Relaxed structures from a DFT study of a regular O atom near the interface of amorphous HfO2 on amorphous InGa3Zn2O8

They can include metastable forms and reference structures, such as a clean host or a free molecule. Learned potentials proposed many of the starting structures, and made any amorphous part.

A reaction's end (Ga30HHf40In10O160Zn20, charge +1), relaxed in r2SCAN:
261
Lattice="11 0 0 0 11 0 0 0 25.96" pbc="T T T"
O 6.314 8.378 -0.002
Ga 0.875 4.839 0.197
O 0.64 1.324 0.372
Ga 1.822 9.348 0.552
O 4.53 5.731 0.724
O 4.295 10.979 0.655
O 0.554 8.034 0.811
O 3.463 8.451 0.907
Zn 4.776 1.879 0.986
O 10.278 5.823 0.95
In 9.745 2.427 1.089
O 7.696 9.961 1.321
Zn 7.286 0.848 1.722
O 1.841 5.495 1.682
O 7.188 5.855 1.705
Zn 7.085 7.963 1.789
In 9.786 9.81 1.835
O 1.037 10.353 1.937
Ga 1.407 1.28 2.129
O 6.229 2.606 2.135
Zn 5.724 4.563 2.085
Ga 4.505 9.764 2.094
O 3.161 2.013 2.171
Ga 0.517 6.765 2.272
O 9.041 7.779 2.326
O 0.594 3.021 2.38
O 9.34 0.856 2.474
O 8.901 3.711 2.545
Ga 8.903 5.596 2.523
In 3.476 6.753 2.458
Zn 2.639 3.826 2.7
O 5.234 8.066 2.858
O 5.772 0.045 2.991
O 1.719 7.846 3.155
O 4.249 4.885 3.37
O 3.344 10.158 3.476
Zn 7.564 2.854 3.623
O 10.596 5.787 3.559
Zn 4.063 1.001 3.698
Ga 1.509 9.65 3.737
Ga 0.17 4.058 3.884
O 10.306 9.63 3.993
O 1.174 0.745 4.065
O 8.176 6.036 4.279
In 10.084 0.785 4.511
In 9.057 7.936 4.488
Ga 6.741 10.632 4.48
O 1.904 4.252 4.566
Ga 5.444 7.863 4.714
O 7.098 8.866 4.69
O 8.017 0.952 4.947
O 3.479 6.879 4.87
O 10.235 2.958 5.027
O 6.615 3.543 5.095
O 3.699 1.978 5.249
Ga 3.477 5.028 5.162
Ga 7.22 5.177 5.545
O 1.618 9.296 5.598
O 5.899 6.42 5.72
O 5.87 0.207 6.001
In 1.917 1.259 6
Ga 2.752 7.995 6.122
Zn 5.08 2.885 6.166
O 4.568 8.668 6.352
O 9.717 7.886 6.461
O 10.813 0.317 6.558
Zn 10.998 9.306 6.662
Ga 7.452 1.082 6.776
Ga 10.44 3.38 6.799
O 4.088 4.509 6.841
Ga 4.727 10.353 7.129
O 1.068 2.662 7.296
O 10.514 5.124 7.315
O 7.924 5.183 7.277
O 3.026 0.026 7.378
Zn 5.657 7.21 7.417
O 6.315 2.308 7.575
O 9.092 2.289 7.569
Ga 9.118 6.598 7.629
O 2.029 7.384 7.699
O 8.301 10.726 7.802
Ga 9.924 0.595 8.213
Zn 0.93 5.844 8.272
O 7.391 7.62 8.274
O 5.758 10.381 8.65
In 7.708 3.587 8.663
O 0.359 9.806 8.654
Ga 4.21 4.644 8.771
O 4.549 6.62 8.885
Ga 7.445 9.398 8.886
Ga 2.163 10.323 8.857
Zn 1.764 2.637 9.009
Zn 5.456 1.55 9.185
O 3.768 2.852 9.15
O 10.188 6.899 9.226
Ga 2.85 7.367 9.433
O 3.455 9.161 9.469
O 6.023 4.588 9.613
O 2.366 5.436 9.597
O 1.947 0.752 9.952
O 9.901 0.981 10.043
Ga 10.722 8.687 10.036
O 7.193 2.015 10.069
In 6.322 6.619 10.197
O 8.935 9.295 10.171
O 8.862 4.163 10.452
O 6.399 8.814 10.519
O 1.359 7.834 10.593
Ga 4.836 9.902 10.574
O 1.113 3.107 10.75
Ga 9.552 5.879 10.688
O 4.856 0.721 10.808
Ga 8.312 0.91 11.028
Zn 0.492 0.468 11.144
In 3.29 1.973 11.202
O 8.133 6.829 11.266
Ga 1.836 4.764 11.389
Zn 7.16 3.457 11.485
O 3.524 3.988 11.707
O 10.989 5.317 11.671
Ga 7.926 8.76 11.72
O 5.01 6.671 11.832
O 0.13 9.625 11.859
In 10.224 3.172 12.027
O 7.709 10.642 12.232
O 4.285 9.384 12.256
O 8.283 2.107 12.511
Ga 4.685 5.062 12.529
Ga 1.188 8.049 12.482
O 10.879 1.284 12.804
O 2.172 6.307 12.832
O 2.703 0.964 12.919
O 6.252 4.188 12.931
Zn 5.459 8.156 13.078
O 1.233 3.726 13.306
O 10.664 7.419 13.368
O 7.366 8.234 13.388
Zn 10.345 10.349 13.466
Zn 3.368 10.268 13.597
O 9.677 4.313 13.833
Hf 0.269 5.598 13.827
Hf 7.365 0.786 14.06
Hf 1.427 1.941 14.088
O 2.12 8.616 14.095
O 4.325 5.196 14.408
Zn 7.709 6.787 14.47
O 5.635 2.019 14.656
Hf 3.187 6.896 14.72
O 8.896 10.677 14.714
Hf 5.824 4.001 14.987
O 4.955 7.892 14.956
O 0.549 10.902 15.089
O 8.341 2.127 15.347
O 6.098 10.618 15.263
O 7.443 5.133 15.394
O 1.654 5.68 15.377
O 2.864 2.347 15.526
O 3.331 10.534 15.519
O 0.073 2.381 15.614
H 9.728 6.85 15.622
O 10.134 5.978 15.737
Hf 9.308 3.9 15.816
Hf 9.875 0.823 16.091
Hf 4.573 0.988 16.107
Hf 1.578 9.485 16.139
O 7.904 7.774 16.198
Hf 6.151 8.881 16.443
O 2.695 7.659 16.621
O 0.006 8.128 16.715
O 5.545 3.972 16.978
O 0.035 4.176 17.1
Hf 1.82 3.029 17.166
Hf 0.831 6.28 17.169
O 10.115 10.398 17.502
O 5.938 1.212 17.59
O 8.471 4.341 17.605
O 5.459 7.199 17.559
Hf 9.139 8.499 17.749
O 9.497 1.89 17.85
Hf 6.873 5.678 17.815
O 3.514 1.943 17.905
O 4.949 9.724 17.933
O 7.504 9.718 17.857
O 2.178 10.102 17.88
O 2.266 4.84 18.048
O 1.027 1.744 18.47
Hf 3.69 8.094 18.456
O 8.244 6.878 18.719
Hf 5.304 2.873 18.776
Hf 10.05 3.694 18.907
O 10.773 5.79 18.919
O 1.662 7.506 18.977
Hf 10.084 0.463 19.231
Hf 6.418 10.961 19.216
Hf 2.69 0.513 19.312
O 6.072 4.82 19.393
O 10.15 8.451 19.534
O 3.841 6.499 19.724
O 6.932 2.116 19.77
O 4.644 0.935 19.978
Hf 1.798 5.623 19.971
O 3.247 9.442 20.094
O 8.382 10.819 20.099
O 8.818 4.555 20.216
O 0.778 10.815 20.163
O 0.741 3.89 20.287
O 9.858 2.119 20.448
O 4.233 3.452 20.428
Hf 9.479 6.518 20.457
Hf 0.97 8.796 20.53
O 6.156 9.759 20.925
O 2.368 1.641 21.099
Hf 4.763 5.33 21.197
Hf 7.635 3.248 21.294
O 0.433 6.801 21.273
O 8.079 7.704 21.324
Hf 0.556 2.295 21.545
O 2.668 5.573 21.777
Hf 8.12 9.645 21.808
Hf 4.38 9.049 21.869
O 10.301 9.481 21.926
Hf 4.223 2.016 21.996
O 6.662 4.9 21.97
O 5.321 7.187 22.025
O 2.296 8.441 22.151
O 9.16 5.703 22.442
O 6.245 2.133 22.484
O 4.227 10.967 22.509
O 8.72 2.816 22.94
O 4.269 3.971 22.903
Hf 7.257 6.681 22.945
O 0.484 3.487 23.121
Hf 1.643 6.767 23.1
O 0.447 0.935 23.22
O 7.231 8.709 23.492
O 8.693 10.765 23.488
Hf 10.682 10.152 23.751
Hf 9.654 4.397 23.888
O 3.174 1.715 24.006
O 0.324 8.197 23.963
O 4.296 8.925 24.009
Hf 7.112 2.191 24.405
O 3.119 6.363 24.409
O 0.324 5.788 24.519
O 5.812 5.96 24.458
Hf 3.93 10.862 24.554
O 6.076 0.304 24.671
Hf 1.278 2.183 24.665
O 8.505 6.528 24.712
Hf 4.156 4.478 24.794
O 1.926 10.282 24.946
O 8.031 3.916 25.065
Hf 7.509 9.963 25.155
O 5.429 2.989 25.396
Hf 10.196 7.355 25.406
Hf 4.653 7.455 25.358
O 10.68 3.489 25.521
O 2.34 3.82 25.47
O 9.612 9.409 25.512
Zn 7.205 5.475 25.81
O 8.213 1.263 25.878

A reaction's end (Ga30HHf40In10O160Zn20, charge +1), relaxed in r2SCAN:
261
Lattice="11 0 0 0 11 0 0 0 25.96" pbc="T T T"
O 6.286 8.391 0.003
Ga 0.863 4.85 0.187
O 0.638 1.337 0.374
Ga 1.812 9.363 0.547
O 4.518 5.741 0.722
O 4.282 10.984 0.657
O 0.517 8.072 0.828
O 10.273 5.837 0.946
O 3.445 8.454 0.906
Zn 4.769 1.884 0.979
In 9.747 2.429 1.092
O 7.698 9.96 1.318
Zn 7.286 0.846 1.72
O 1.831 5.508 1.674
O 7.181 5.857 1.704
Zn 7.078 7.966 1.783
In 9.79 9.805 1.825
O 1.045 10.369 1.938
Ga 1.41 1.289 2.129
O 6.221 2.611 2.131
Zn 5.71 4.568 2.063
Ga 4.501 9.765 2.089
O 3.162 2.023 2.175
Ga 0.511 6.775 2.268
O 9.028 7.778 2.333
O 0.596 3.028 2.385
O 9.341 0.852 2.473
O 8.903 3.717 2.545
Ga 8.899 5.604 2.519
In 3.47 6.758 2.454
Zn 2.629 3.837 2.696
O 5.231 8.067 2.855
O 5.776 0.044 2.99
O 1.715 7.848 3.162
O 4.246 4.887 3.368
O 3.347 10.157 3.478
Zn 7.553 2.869 3.605
O 10.593 5.794 3.558
Zn 4.061 1.002 3.693
Ga 1.508 9.656 3.732
Ga 0.168 4.065 3.889
O 10.319 9.625 3.987
O 1.177 0.747 4.071
O 8.178 6.033 4.285
In 10.089 0.783 4.505
In 9.067 7.932 4.487
Ga 6.746 10.62 4.474
O 1.904 4.265 4.569
Ga 5.453 7.847 4.708
O 7.102 8.854 4.693
O 3.486 6.882 4.869
O 8.029 0.927 4.956
O 10.241 2.952 5.027
O 6.625 3.525 5.104
Ga 3.483 5.028 5.159
O 3.698 1.954 5.262
Ga 7.227 5.164 5.546
O 1.637 9.321 5.602
O 5.896 6.399 5.718
O 5.879 0.193 6
In 1.923 1.218 6.015
Ga 2.768 8.012 6.111
Zn 5.084 2.865 6.16
O 4.585 8.659 6.357
O 9.742 7.882 6.459
O 10.819 0.305 6.567
Zn 0.018 9.304 6.673
Ga 7.459 1.058 6.776
Ga 10.461 3.364 6.798
O 4.09 4.491 6.84
Ga 4.752 10.338 7.139
O 1.08 2.635 7.308
O 10.535 5.118 7.281
O 7.938 5.167 7.278
O 3.055 0.013 7.413
Zn 5.68 7.205 7.412
O 6.317 2.285 7.576
O 9.107 2.282 7.572
Ga 9.132 6.586 7.612
O 2.053 7.405 7.695
O 8.315 10.715 7.815
Ga 9.931 0.599 8.217
Zn 0.954 5.851 8.22
O 7.413 7.608 8.263
In 7.712 3.563 8.655
O 0.406 9.801 8.674
O 5.781 10.356 8.66
Ga 4.228 4.625 8.76
O 4.57 6.609 8.88
Ga 7.469 9.376 8.897
Ga 2.206 10.327 8.901
Zn 1.771 2.631 9.029
Zn 5.471 1.501 9.182
O 3.773 2.841 9.179
O 10.221 6.874 9.203
Ga 2.879 7.365 9.421
O 6.033 4.565 9.605
O 2.372 5.446 9.569
O 3.476 9.157 9.553
O 1.97 0.77 9.99
Ga 10.738 8.654 10.012
O 9.908 0.952 10.055
O 7.21 1.976 10.056
In 6.334 6.597 10.198
O 8.965 9.262 10.175
O 8.886 4.123 10.443
O 6.444 8.79 10.533
O 1.38 7.828 10.593
O 1.005 3.186 10.702
Ga 9.569 5.837 10.65
Ga 4.883 9.866 10.65
O 4.884 0.693 10.825
Ga 8.303 0.853 11.028
Zn 0.501 0.405 11.133
In 3.342 1.969 11.233
O 8.159 6.794 11.218
Ga 1.795 4.795 11.33
Zn 7.149 3.41 11.479
O 3.461 4.004 11.703
O 0.004 5.45 11.716
Ga 7.97 8.703 11.749
O 5.032 6.668 11.838
O 0.125 9.57 11.895
In 10.202 3.112 11.984
O 7.774 10.578 12.26
O 4.459 9.357 12.364
O 8.253 2.052 12.503
Ga 4.657 5.059 12.52
Ga 1.269 8.059 12.467
O 10.898 1.261 12.771
O 2.731 0.924 12.919
O 6.184 4.116 12.891
O 2.144 6.332 12.859
Zn 5.626 8.049 13.163
O 1.236 3.664 13.318
O 7.547 8.086 13.439
Zn 10.282 10.438 13.423
O 10.663 7.456 13.482
Zn 3.46 10.241 13.637
O 9.664 4.206 13.745
Hf 0.294 5.427 13.861
Hf 7.361 0.784 14.09
Hf 1.444 1.865 14.116
O 2.102 8.63 14.093
O 4.333 5.232 14.393
H 10.656 7.872 14.361
Zn 8.284 6.787 14.645
O 5.644 2.024 14.671
Hf 3.182 6.909 14.745
O 8.894 10.655 14.748
Hf 5.835 4.022 14.972
O 4.911 7.939 14.973
O 0.551 10.926 15.066
O 8.342 2.107 15.342
O 6.079 10.615 15.265
O 7.459 5.094 15.38
O 1.674 5.622 15.385
O 2.866 2.353 15.521
O 3.307 10.557 15.536
O 0.085 2.389 15.616
O 10.098 5.889 15.561
Hf 9.288 3.943 15.813
Hf 9.874 0.843 16.104
Hf 4.573 1.009 16.117
Hf 1.561 9.514 16.16
O 7.808 7.71 16.301
Hf 6.117 8.88 16.459
O 2.645 7.686 16.606
O 10.952 8.123 16.597
O 5.517 3.994 16.956
O 10.996 4.158 17.123
Hf 0.698 6.248 17.086
Hf 1.807 3.045 17.161
O 10.161 10.391 17.489
O 5.939 1.239 17.589
O 8.448 4.344 17.618
O 5.396 7.217 17.569
Hf 9.122 8.505 17.729
Hf 6.867 5.724 17.773
O 7.513 9.755 17.836
O 9.475 1.868 17.866
O 3.511 1.968 17.902
O 4.938 9.75 17.944
O 2.173 10.106 17.894
O 2.214 4.867 18.024
O 1.029 1.75 18.461
Hf 3.643 8.118 18.452
O 8.223 6.894 18.738
Hf 5.305 2.911 18.761
Hf 10.015 3.684 18.914
O 10.729 5.813 18.896
O 1.616 7.547 18.968
Hf 10.066 0.439 19.24
Hf 6.402 10.98 19.211
Hf 2.684 0.536 19.315
O 6.045 4.869 19.358
O 10.122 8.488 19.517
O 3.793 6.52 19.71
O 6.921 2.148 19.771
Hf 1.759 5.657 19.928
O 4.636 0.95 19.979
O 3.231 9.462 20.098
O 8.353 10.833 20.105
O 8.804 4.561 20.232
O 0.773 10.832 20.17
O 0.709 3.911 20.275
O 9.854 2.108 20.445
O 4.237 3.465 20.419
Hf 9.45 6.528 20.454
Hf 0.95 8.811 20.525
O 6.136 9.771 20.919
O 2.362 1.664 21.094
Hf 4.732 5.352 21.17
Hf 7.609 3.267 21.303
O 0.4 6.821 21.263
O 8.062 7.718 21.331
Hf 0.547 2.312 21.533
O 2.634 5.578 21.746
Hf 8.091 9.658 21.809
Hf 4.363 9.064 21.864
O 10.276 9.498 21.918
Hf 4.216 2.032 21.988
O 6.631 4.919 21.956
O 5.295 7.2 22.016
O 2.279 8.446 22.143
O 6.231 2.146 22.495
O 9.13 5.712 22.453
O 4.217 10.983 22.509
O 8.709 2.819 22.938
O 4.246 3.987 22.89
Hf 7.231 6.692 22.944
O 0.471 3.497 23.117
Hf 1.627 6.769 23.079
O 0.433 0.946 23.214
O 7.19 8.725 23.487
O 8.671 10.775 23.488
Hf 10.664 10.163 23.74
Hf 9.647 4.398 23.878
O 3.165 1.73 24.007
O 0.316 8.21 23.957
O 4.274 8.937 24.008
Hf 7.105 2.202 24.41
O 3.102 6.369 24.397
O 0.308 5.798 24.511
O 5.794 5.97 24.455
Hf 3.92 10.876 24.551
O 6.066 0.317 24.682
Hf 1.268 2.189 24.66
O 8.478 6.579 24.72
Hf 4.141 4.486 24.781
O 1.916 10.3 24.944
O 8.016 3.941 25.05
Hf 7.493 9.964 25.151
Hf 4.632 7.465 25.35
O 5.418 3.003 25.396
Hf 10.187 7.366 25.396
O 10.668 3.498 25.52
O 2.326 3.831 25.465
O 9.598 9.422 25.502
Zn 7.196 5.497 25.804
O 8.207 1.284 25.886

A reaction's end (Ga30HHf40In10O160Zn20, charge +1), relaxed in HSE06:
261
Lattice="11 0 0 0 11 0 0 0 25.96" pbc="T T T"
O 6.304 8.389 -0.001
Ga 0.866 4.852 0.178
O 0.64 1.339 0.384
Ga 1.811 9.357 0.561
O 4.519 5.749 0.719
O 4.301 10.985 0.655
O 0.537 8.051 0.816
O 10.272 5.841 0.94
O 3.454 8.463 0.904
Zn 4.764 1.889 0.992
In 9.752 2.431 1.099
O 7.707 9.969 1.305
Zn 7.289 0.851 1.71
O 1.83 5.5 1.664
O 7.187 5.854 1.704
Zn 7.078 7.966 1.786
In 9.774 9.812 1.845
O 1.021 10.358 1.945
Ga 1.399 1.28 2.141
O 6.223 2.611 2.137
Zn 5.714 4.574 2.087
Ga 4.498 9.771 2.094
O 3.148 2.017 2.179
Ga 0.514 6.764 2.262
O 9.027 7.788 2.341
O 0.588 3.013 2.397
In 3.467 6.759 2.442
O 9.34 0.859 2.48
O 8.902 3.719 2.538
Ga 8.901 5.604 2.527
Zn 2.618 3.834 2.696
O 5.214 8.071 2.858
O 5.769 0.043 2.993
O 1.722 7.843 3.138
O 4.227 4.904 3.36
O 10.597 5.781 3.541
O 3.329 10.166 3.462
Zn 7.56 2.87 3.615
Zn 4.049 1.003 3.698
Ga 1.505 9.645 3.732
Ga 0.161 4.057 3.889
O 10.284 9.631 3.99
O 1.163 0.738 4.082
O 8.19 6.039 4.289
In 10.078 0.779 4.515
In 9.035 7.948 4.493
Ga 6.733 10.632 4.48
O 1.896 4.263 4.563
Ga 5.43 7.86 4.711
O 7.082 8.867 4.677
O 3.478 6.887 4.875
O 8.017 0.933 4.96
O 10.239 2.951 5.032
O 6.612 3.56 5.086
Ga 3.462 5.041 5.152
O 3.695 1.953 5.27
Ga 7.223 5.186 5.549
O 1.602 9.276 5.585
O 5.905 6.429 5.718
O 5.866 0.197 6.003
In 1.913 1.246 6.005
Ga 2.751 8.001 6.122
Zn 5.08 2.893 6.16
O 4.562 8.67 6.346
O 9.707 7.881 6.455
O 10.793 0.307 6.566
Zn 10.993 9.302 6.67
Ga 7.438 1.066 6.778
Ga 10.444 3.373 6.802
O 4.083 4.516 6.826
Ga 4.723 10.349 7.13
O 1.059 2.632 7.298
O 10.522 5.116 7.309
O 7.935 5.176 7.276
O 3.014 0.002 7.375
Zn 5.656 7.215 7.416
O 6.322 2.305 7.572
O 9.092 2.299 7.579
Ga 9.123 6.59 7.624
O 2.04 7.386 7.697
O 8.287 10.73 7.814
Ga 9.902 0.61 8.206
Zn 0.927 5.861 8.263
O 7.389 7.617 8.272
O 5.754 10.364 8.645
In 7.704 3.586 8.664
O 0.378 9.784 8.662
Ga 4.216 4.65 8.756
O 4.546 6.622 8.889
Ga 7.444 9.386 8.886
Ga 2.167 10.319 8.868
Zn 1.779 2.625 9.005
Zn 5.46 1.562 9.191
O 3.772 2.865 9.153
O 10.185 6.885 9.224
Ga 2.849 7.365 9.432
O 3.447 9.158 9.497
O 6.028 4.604 9.579
O 2.366 5.436 9.588
O 1.953 0.75 9.958
O 9.89 0.959 10.036
Ga 10.727 8.676 10.034
O 7.193 2.026 10.079
In 6.319 6.616 10.198
O 8.939 9.275 10.168
O 8.868 4.153 10.455
O 6.403 8.809 10.514
O 1.356 7.817 10.598
Ga 4.842 9.899 10.58
O 1.1 3.106 10.739
Ga 9.553 5.867 10.686
O 4.841 0.716 10.792
Ga 8.311 0.918 11.031
Zn 0.481 0.454 11.132
In 3.292 1.968 11.204
O 8.132 6.82 11.241
Ga 1.833 4.754 11.361
Zn 7.196 3.463 11.505
O 3.51 3.978 11.706
O 10.995 5.311 11.669
Ga 7.928 8.757 11.708
O 5.03 6.649 11.84
O 0.131 9.609 11.859
In 10.247 3.167 12.039
O 7.713 10.647 12.228
O 4.334 9.391 12.271
O 8.309 2.104 12.513
Ga 4.672 5.047 12.532
Ga 1.182 8.032 12.485
O 10.9 1.279 12.8
O 2.18 6.3 12.838
O 2.722 0.967 12.921
O 6.223 4.151 12.93
Zn 5.487 8.137 13.082
O 1.238 3.707 13.305
O 10.674 7.396 13.379
O 7.395 8.216 13.372
Zn 10.363 10.354 13.469
Zn 3.375 10.259 13.591
O 9.701 4.301 13.836
Hf 0.299 5.576 13.824
Hf 7.377 0.78 14.067
Hf 1.441 1.927 14.092
O 2.123 8.61 14.09
O 4.336 5.198 14.409
Zn 7.787 6.8 14.49
O 5.655 2.018 14.679
Hf 3.192 6.894 14.722
O 8.909 10.684 14.715
Hf 5.833 4.002 14.99
O 4.954 7.891 14.958
O 0.556 10.897 15.095
O 8.365 2.125 15.347
O 6.107 10.618 15.269
O 7.463 5.115 15.371
O 1.67 5.675 15.383
O 2.874 2.343 15.529
O 3.332 10.536 15.517
O 0.103 2.375 15.628
H 9.859 6.894 15.6
O 10.155 5.983 15.722
Hf 9.307 3.907 15.814
Hf 9.889 0.825 16.093
Hf 4.579 0.982 16.111
Hf 1.592 9.477 16.138
O 7.899 7.778 16.209
Hf 6.147 8.874 16.451
O 2.695 7.658 16.621
O 0.003 8.121 16.713
O 5.561 3.984 16.986
O 0.032 4.177 17.1
Hf 1.816 3.021 17.161
Hf 0.836 6.268 17.171
O 10.098 10.396 17.502
O 5.934 1.21 17.598
O 8.476 4.346 17.605
O 5.463 7.194 17.568
O 9.511 1.891 17.849
Hf 6.87 5.668 17.835
Hf 9.134 8.496 17.754
O 3.516 1.945 17.9
O 4.946 9.715 17.933
O 7.495 9.706 17.866
O 2.184 10.091 17.879
O 2.253 4.837 18.048
O 1.038 1.732 18.463
Hf 3.687 8.088 18.461
O 8.246 6.874 18.726
Hf 5.301 2.866 18.781
Hf 10.052 3.695 18.911
O 10.778 5.783 18.927
O 1.662 7.499 18.977
Hf 10.086 0.462 19.229
Hf 6.413 10.956 19.218
Hf 2.687 0.51 19.307
O 6.08 4.804 19.408
O 10.15 8.443 19.536
O 3.832 6.482 19.72
O 6.922 2.113 19.781
O 4.638 0.935 19.973
Hf 1.792 5.62 19.972
O 3.251 9.434 20.092
O 8.381 10.816 20.095
O 8.824 4.549 20.222
O 0.781 10.806 20.153
O 0.741 3.884 20.289
O 9.88 2.111 20.439
O 4.237 3.451 20.435
Hf 9.476 6.517 20.458
Hf 0.966 8.793 20.527
O 6.158 9.767 20.928
O 2.368 1.635 21.097
Hf 4.748 5.332 21.206
Hf 7.605 3.27 21.294
O 0.433 6.803 21.274
O 8.085 7.708 21.331
Hf 0.56 2.291 21.546
O 2.661 5.579 21.779
Hf 8.121 9.648 21.805
Hf 4.38 9.059 21.872
O 10.304 9.487 21.925
Hf 4.217 2.018 21.998
O 6.645 4.918 21.977
O 5.311 7.196 22.018
O 2.294 8.445 22.143
O 9.145 5.706 22.446
O 6.234 2.152 22.494
O 4.23 10.974 22.517
O 8.703 2.825 22.925
O 4.255 3.974 22.903
Hf 7.248 6.693 22.945
O 0.473 3.479 23.125
Hf 1.642 6.78 23.096
O 0.445 0.939 23.227
O 7.214 8.723 23.48
O 8.696 10.757 23.486
Hf 10.681 10.154 23.749
Hf 9.654 4.391 23.873
O 3.166 1.715 24.01
O 0.333 8.208 23.967
O 4.286 8.935 24.009
Hf 7.101 2.212 24.411
O 3.115 6.373 24.409
O 0.315 5.796 24.508
O 5.801 5.975 24.459
Hf 3.929 10.869 24.559
O 6.084 0.318 24.68
Hf 1.273 2.189 24.673
O 8.494 6.572 24.709
Hf 4.148 4.494 24.789
O 8.023 3.943 25.036
O 1.929 10.295 24.963
Hf 7.509 9.962 25.144
O 5.418 3.008 25.402
Hf 10.196 7.363 25.399
Hf 4.645 7.467 25.358
O 10.672 3.498 25.527
O 2.331 3.831 25.459
O 9.612 9.413 25.505
Zn 7.214 5.5 25.802
O 8.215 1.305 25.883
